Relaxed surfaces of HfTe (P-6m2)

Miller indices refer to the conventional cell with roughly a = 3.7 Å, c = 3.8 Å. A slab's termination, or an adsorbate's site, needn't be the most stable one. Unless it was free, the lattice is the bulk crystal's, which may come from another functional.

A (21-31) slab (14 Hf and 14 Te atoms), relaxed in PBEsol with the first 14 atoms held:
28
Lattice="5.3308 0 0 -1.0521 7.3845 0 0 0 30.9384" pbc="T T F"
Te 0.337 6.742 11.917
Hf 1.501 2.219 12.109
Te 4.166 1.758 13.069
Hf 4.279 4.62 13.261
Te 1.613 4.159 14.221
Hf 1.726 7.021 14.413
Te 4.391 6.56 15.373
Hf 0.225 2.037 15.565
Te 2.89 1.576 16.525
Hf 3.002 4.438 16.717
Te 0.337 3.977 17.678
Hf 0.449 6.839 17.87
Te 3.114 6.378 18.83
Hf 4.279 1.855 19.022
Te 0.342 5.783 7.401
Hf 3.01 5.924 8.405
Te 4.114 1.406 8.559
Hf 1.443 0.7 9.394
Hf 0.355 4.63 10.004
Te 3.015 4.22 10.677
Hf 2.995 7.144 11.035
Te 1.623 1.392 19.969
Hf 1.771 4.261 20.15
Te 4.431 3.75 21.242
Hf -0.834 6.696 21.321
Hf 3.161 1.449 22.315
Te 1.841 6.01 22.44
Te 0.431 1.137 23.532

A (11-20) slab (8 Hf and 8 Te atoms), relaxed in PBEsol:
16
Lattice="3.848 0 0 0 6.3899 0 0 0 27.9122" pbc="T T F"
Te 1.924 4.084 7.163
Hf 0 6.001 8.037
Te 1.924 1.19 9.31
Hf 0 3.327 9.329
Hf 0 0.076 11.169
Te 1.924 4.331 11.203
Te 1.924 1.147 13.024
Hf 0 3.277 13.038
Hf 0 0.082 14.874
Te 1.924 4.342 14.889
Te 1.924 1.136 16.709
Hf 0 3.271 16.743
Hf 0 0.132 18.583
Te 1.924 4.385 18.602
Hf 0 2.806 19.875
Te 1.924 0.889 20.749

A (10-11) slab (6 Hf and 6 Te atoms), relaxed in PBEsol with the first 4 atoms held:
12
Lattice="3.6892 0 0 1.8446 5.0015 0 0 0 27.7002" pbc="T T F"
Te 3.689 1.72 12.416
Hf 1.845 3.88 12.826
Te 3.689 4.68 14.874
Hf 3.689 1.839 15.284
Te 1.845 0.665 7.361
Hf 3.689 2.706 8.113
Te 1.845 3.78 9.972
Hf 1.845 0.959 10.288
Te 1.845 2.644 17.256
Hf 3.689 4.844 17.96
Hf 1.845 3.175 19.919
Te 3.689 0.983 20.197

A (21-30) slab (13 Hf and 13 Te atoms), relaxed in PBEsol with the first 10 atoms held:
26
Lattice="3.848 0 0 0 9.7607 0 0 0 29.8934" pbc="T T F"
Hf 0 4.183 12.33
Te 1.924 2.092 12.733
Hf 0 7.669 13.538
Te 1.924 5.578 13.94
Hf 0 1.394 14.745
Te 1.924 9.064 15.148
Hf 0 4.88 15.953
Te 1.924 2.789 16.356
Hf 0 8.366 17.161
Te 1.924 6.275 17.563
Te 1.924 7.161 7.605
Hf 0 9.223 8.024
Te 1.924 1.365 8.743
Hf 0 3.325 9.243
Hf 0 7.002 9.924
Te 1.924 4.96 10.378
Hf 0 0.761 10.965
Te 1.924 8.415 11.522
Hf 0 2.051 18.358
Te 1.924 9.713 18.776
Hf 0 5.688 19.588
Te 1.924 3.537 19.967
Hf 0 8.914 20.74
Hf 0 2.104 21.46
Te 1.924 6.813 21.469
Te 1.924 0.438 22.717
